Relaxed structures: R-3m Sr3P2O8(01-15) on I-42m Cu2CdSnS4(103)

1 cell of Sr3P2O8(01-15) on 1 of Cu2CdSnS4(103), with [2-1-10] along [010]; the film is strained by +3.6% and −2.1% in the plane and +0.1% along its normal. The learned potential PET-MAD placed the film on the substrate, for up to three pairs of terminations. DFT then relaxed up to 6 Å on each side of the interface, with the rest of the substrate held and the rest of the film rigid, and the same atoms of each slab alone.

The interface (8 Cd, 16 Cu, 48 O, 12 P, 32 S, 8 Sn and 18 Sr atoms), relaxed in r2SCAN+rVV10:
142
Lattice="5.559 0 0 -2.7795 9.9497 0 0 0 56" pbc="T T F"
S 1.44 4.508 6.888
S 1.763 0.429 7.458
Cu -0.04 5.867 7.582
Cd 0.376 2.361 7.86
S -1.637 6.999 8.415
Cu -2.44 9.232 8.587
Sn 2.778 4.881 8.884
S 4.047 2.866 9.439
Cu 2.57 1.009 9.486
S 1.377 9.266 9.946
Cd 0.015 7.168 10.4
S 1.421 5.133 10.909
Cu -0.027 3.353 11.131
S 1.346 1.516 11.386
Sn 2.777 9.516 11.92
S -1.437 7.563 12.457
Cu 2.78 5.707 12.674
S 4.217 3.93 12.943
Cd 2.78 1.896 13.432
S 1.437 9.812 13.922
Cu 0 8.036 14.19
S 1.342 6.18 14.407
Sn 0 4.226 14.949
S 1.342 2.272 15.49
Cu 0 0.416 15.707
S -1.342 8.589 15.976
Cd 2.78 6.555 16.465
S 4.217 4.521 16.954
Cu 2.78 2.745 17.223
S 4.122 0.889 17.44
Sn 0 8.885 17.982
S 1.342 6.931 18.523
Cu 0 5.074 18.74
S 1.437 3.298 19.008
Cd 0 1.264 19.498
S -1.342 9.18 19.987
Cu 2.78 7.404 20.256
S -1.437 5.548 20.473
Sn 2.78 3.594 21.014
S 4.122 1.64 21.556
Cu 0 9.733 21.772
S 1.437 7.957 22.041
Cd 0 5.923 22.531
S 1.437 3.889 23.02
Cu 0 2.113 23.289
S 1.342 0.257 23.506
Sn 2.779 8.252 24.047
S -1.437 6.298 24.588
Cu 2.78 4.442 24.805
S 4.244 2.684 25.107
Cd 2.761 0.69 25.558
S 1.402 8.582 26.026
Cu 0.014 6.777 26.298
S 1.337 4.925 26.517
Sn 0 2.99 27.153
S 1.337 1.001 27.641
Cu 2.71 9.145 27.814
S -1.425 7.354 28.002
Cd 2.834 5.236 28.544
Cu 3.108 1.297 28.947
S 4.209 3.233 29.157
S 1.518 9.527 29.713
Sn 0.054 7.679 29.843
S 1.117 5.595 30.362
O -1.044 8.28 31.511
O 0.705 1.684 31.898
O 3.276 1.678 31.989
Sr -0.774 3.536 32.627
O -1.073 6.002 32.55
P 1.964 1.91 32.732
Sr 2.029 9.887 32.795
P -0.929 7.491 32.858
Sr 1.966 5.833 33.093
O 1.953 3.414 33.187
O 0.418 7.839 33.53
O -2.114 7.948 33.742
O 1.904 1.024 33.999
O 4.727 2.168 34.736
O 0.394 5.125 34.939
O 3.381 5.159 35.069
O 1.884 9.68 35.369
Sr -0.848 9.334 35.717
Sr 1.882 3.221 35.813
P -0.85 5.373 35.825
P 4.695 1.188 35.912
Sr 1.93 7.203 36.068
O -0.804 6.858 36.286
O 0.405 1.369 36.79
O 3.433 1.412 36.785
O -0.797 4.463 37.054
O 1.933 5.594 37.787
O -2.356 8.576 37.935
O 0.668 8.575 37.935
O 1.938 3.169 38.449
Sr 4.715 2.806 38.791
P 1.935 8.807 38.796
Sr -0.843 6.715 38.881
Sr 1.936 0.678 38.974
P 1.936 4.626 38.972
O 4.714 0.316 39.314
O 0.668 4.854 39.833
O 3.203 4.859 39.832
O 1.936 7.845 39.986
O -0.847 9.06 40.798
O 0.668 2.091 40.946
O 3.203 2.092 40.947
O -0.842 6.635 41.46
P 1.935 2.323 41.807
Sr 1.936 6.272 41.802
Sr 4.716 0.231 41.892
Sr -0.844 4.143 41.985
P -0.844 8.092 41.983
O 1.934 3.781 42.325
O -2.112 8.32 42.844
O 0.424 8.324 42.842
O 1.936 1.361 42.996
O 4.712 2.576 43.809
O 3.36 5.594 43.93
O 0.34 5.585 43.981
O 4.731 0.137 44.465
Sr -0.825 9.687 44.703
P -0.945 5.777 44.826
P 4.674 1.596 44.986
Sr 1.873 3.733 44.96
Sr 1.903 7.58 45.141
O -0.968 7.211 45.425
O 3.369 1.817 45.785
O 0.364 1.81 45.887
O -0.999 4.754 45.958
O 1.686 5.791 46.762
O 0.553 9.128 46.846
O 3.025 8.91 47.43
O 1.939 3.425 47.641
Sr 1.775 0.997 47.776
Sr 4.58 3.342 47.865
Sr -0.711 7.011 48.027
P 1.622 9.305 48.001
P 1.85 4.95 48.058
O 4.458 0.864 48.401
O 3.173 5.282 48.741
O 0.571 5.075 48.887
O 1.116 8.42 49.117

The strained slab of R-3m Sr3P2O8(01-15) alone (48 O, 12 P and 18 Sr atoms), relaxed in r2SCAN+rVV10:
78
Lattice="5.559 0 0 -2.7795 9.9497 0 0 0 30.72" pbc="T T F"
O -0.023 8.48 6.631
O 3.282 1.877 6.886
O 0.679 1.69 7.012
O -0.596 6.096 7.354
P 1.999 2.013 7.703
P -0.541 7.606 7.747
Sr 1.798 9.898 7.735
Sr -0.727 3.622 7.897
Sr 2.08 5.97 7.95
O 1.916 3.539 8.119
O -1.95 8.002 8.3
O 0.519 7.782 8.909
O 2.144 1.174 9.003
O 4.821 2.212 9.806
O 3.468 5.169 9.866
O 0.458 5.123 9.994
O 2.041 9.698 10.327
Sr -0.83 9.332 10.619
Sr 2 3.231 10.804
P -0.848 5.38 10.779
P 4.788 1.18 10.932
Sr 1.892 7.205 11.053
O -0.886 6.849 11.272
O 0.485 1.371 11.822
O 3.504 1.36 11.78
O -0.937 4.447 11.99
O 1.914 5.582 12.763
O -2.375 8.564 12.911
O 0.649 8.563 12.911
O 1.919 3.157 13.425
Sr 4.696 2.794 13.766
P 1.917 8.795 13.772
Sr 1.917 0.666 13.95
P 1.917 4.614 13.947
Sr -0.861 6.703 13.856
O 4.695 0.304 14.29
O 0.649 4.842 14.808
O 3.185 4.847 14.807
O 1.917 7.833 14.961
O -0.866 9.048 15.774
O 0.649 2.079 15.922
O 3.184 2.08 15.922
O -0.861 6.623 16.436
P 1.916 2.311 16.783
Sr 1.917 6.26 16.777
Sr 4.698 0.219 16.867
Sr -0.862 4.131 16.961
P -0.863 8.08 16.958
O 1.916 3.769 17.3
O -2.131 8.308 17.819
O 0.405 8.312 17.818
O 1.917 1.349 17.972
O 4.693 2.564 18.785
O 3.342 5.582 18.905
O 0.322 5.573 18.956
O 4.712 0.125 19.44
Sr -0.844 9.675 19.678
P -0.964 5.765 19.801
Sr 1.854 3.721 19.935
P 4.655 1.584 19.962
Sr 1.884 7.568 20.116
O -0.987 7.199 20.4
O 3.351 1.805 20.76
O 0.345 1.798 20.862
O -1.017 4.742 20.933
O 1.667 5.779 21.737
O 0.534 9.116 21.822
O 3.007 8.898 22.405
O 1.92 3.413 22.617
Sr 1.757 0.985 22.751
Sr 4.562 3.33 22.841
P 1.831 4.938 23.033
Sr -0.73 6.999 23.003
P 1.603 9.293 22.977
O 4.439 0.852 23.376
O 3.154 5.27 23.716
O 0.553 5.063 23.862
O 1.098 8.408 24.092

The interface (8 Cd, 16 Cu, 48 O, 12 P, 32 S, 8 Sn and 18 Sr atoms), relaxed in r2SCAN+rVV10:
142
Lattice="5.559 0 0 -2.7795 9.9497 0 0 0 56" pbc="T T F"
S -1.518 6.797 6.917
S 4.191 2.835 7.728
Sn 3.199 4.939 7.999
S 1.479 9.309 8.435
Cu 3.093 1.235 8.79
Cd 0.037 7.326 8.828
S 1.323 5.151 9.476
Cu -0.195 3.387 9.611
S 1.262 1.57 9.974
Sn 2.769 9.493 10.444
S -1.41 7.566 10.979
Cu 2.773 5.741 11.184
S 4.175 3.93 11.505
Cd 2.768 1.87 11.981
S 1.437 9.812 12.465
Cu 0 8.036 12.734
S 1.342 6.18 12.951
Sn 0 4.226 13.492
S 1.342 2.272 14.034
Cu 0 0.416 14.25
S -1.342 8.589 14.519
Cd 2.78 6.555 15.009
S 4.217 4.521 15.498
Cu 2.78 2.745 15.767
S 4.122 0.889 15.984
Sn 0 8.885 16.525
S 1.342 6.931 17.066
Cu 0 5.074 17.283
S 1.437 3.298 17.552
Cd 0 1.264 18.041
S -1.342 9.18 18.531
Cu 2.78 7.404 18.8
S -1.437 5.548 19.016
Sn 2.78 3.594 19.558
S 4.122 1.64 20.099
Cu 0 9.733 20.316
S 1.437 7.957 20.585
Cd 0 5.923 21.074
S 1.437 3.889 21.564
Cu 0 2.113 21.832
S 1.342 0.257 22.049
Sn 2.779 8.252 22.591
S -1.437 6.298 23.132
Cu 2.78 4.442 23.349
S 4.217 2.666 23.618
Cd 2.78 0.632 24.107
S 1.437 8.548 24.596
Cu 0 6.772 24.865
S 1.342 4.915 25.082
Sn -0.016 2.967 25.64
S 1.384 1.067 26.195
Cu 2.798 9.179 26.341
S -1.363 7.367 26.604
Cd 2.858 5.291 27.088
S 4.215 3.232 27.69
S 1.259 9.659 28
Cu 2.591 1.57 28.126
Sn 0.092 7.596 28.536
Cu 0.433 3.523 29.033
S 1.346 5.59 29.091
Cd 0.018 0.108 29.863
S 1.579 1.997 30.138
Cu 2.751 6.501 30.499
S -1.247 8.082 30.465
O 1.649 7.681 31.886
O 3.346 4.97 31.964
O 0.782 4.703 32.086
O 4.753 0.25 32.213
Sr 2.056 0.612 32.814
Sr -0.714 2.913 32.835
P 2.116 4.587 32.815
Sr -0.499 6.591 32.942
P 1.954 8.779 32.892
O 2.305 3.094 33.237
O -2.258 8.564 33.629
O 0.771 8.731 33.905
O 2.075 5.447 34.099
O 0.63 1.407 34.82
O -0.666 4.396 34.777
O 3.659 1.415 34.939
O -0.66 6.817 35.441
P 4.956 1.191 35.746
Sr 2.14 3.294 35.83
Sr 2.162 7.183 35.762
P -0.648 5.358 35.968
Sr -0.617 9.325 36
O 2.221 9.687 36.282
O 0.626 5.143 36.823
O 3.651 5.141 36.842
O -0.536 2.15 36.94
O 2.18 0.957 37.772
O -1.864 7.926 37.92
O 0.671 7.925 37.92
O 2.185 3.382 38.434
Sr -0.597 3.745 38.776
P -0.597 7.694 38.781
Sr 2.184 9.786 38.866
P 2.183 1.926 38.956
Sr 2.183 5.874 38.959
O -0.598 6.236 39.299
O 0.915 1.697 39.817
O 3.451 1.693 39.816
O -0.596 8.656 39.97
O 2.18 7.441 40.783
O 0.915 4.461 40.931
O 3.45 4.46 40.931
O 2.185 9.866 41.445
Sr 2.183 0.28 41.787
P 2.182 4.228 41.792
Sr -0.595 6.321 41.877
Sr -0.596 2.408 41.97
P 2.183 8.41 41.967
O 2.182 2.77 42.31
O -2.108 8.177 42.827
O 0.915 8.181 42.828
O 2.183 5.19 42.981
O -0.6 3.976 43.794
O 3.608 0.957 43.915
O 0.587 0.966 43.966
O -0.581 6.415 44.449
Sr 2.201 6.814 44.688
P 4.861 0.775 44.81
Sr 2.12 2.819 44.945
P -0.638 4.955 44.971
Sr -0.629 8.921 45.125
O 2.058 9.29 45.409
O 3.616 4.735 45.769
O 4.808 1.797 45.943
O 0.611 4.741 45.872
O 1.933 0.761 46.747
O -1.98 7.373 46.831
O 0.493 7.592 47.415
O 2.186 3.126 47.626
Sr 2.023 5.555 47.761
Sr -0.731 3.209 47.85
P 2.097 1.602 48.043
P -0.91 7.196 47.986
Sr 2.316 9.49 48.012
O -0.853 5.688 48.385
O 3.42 1.269 48.726
O 0.819 1.477 48.872
O -1.416 8.081 49.101
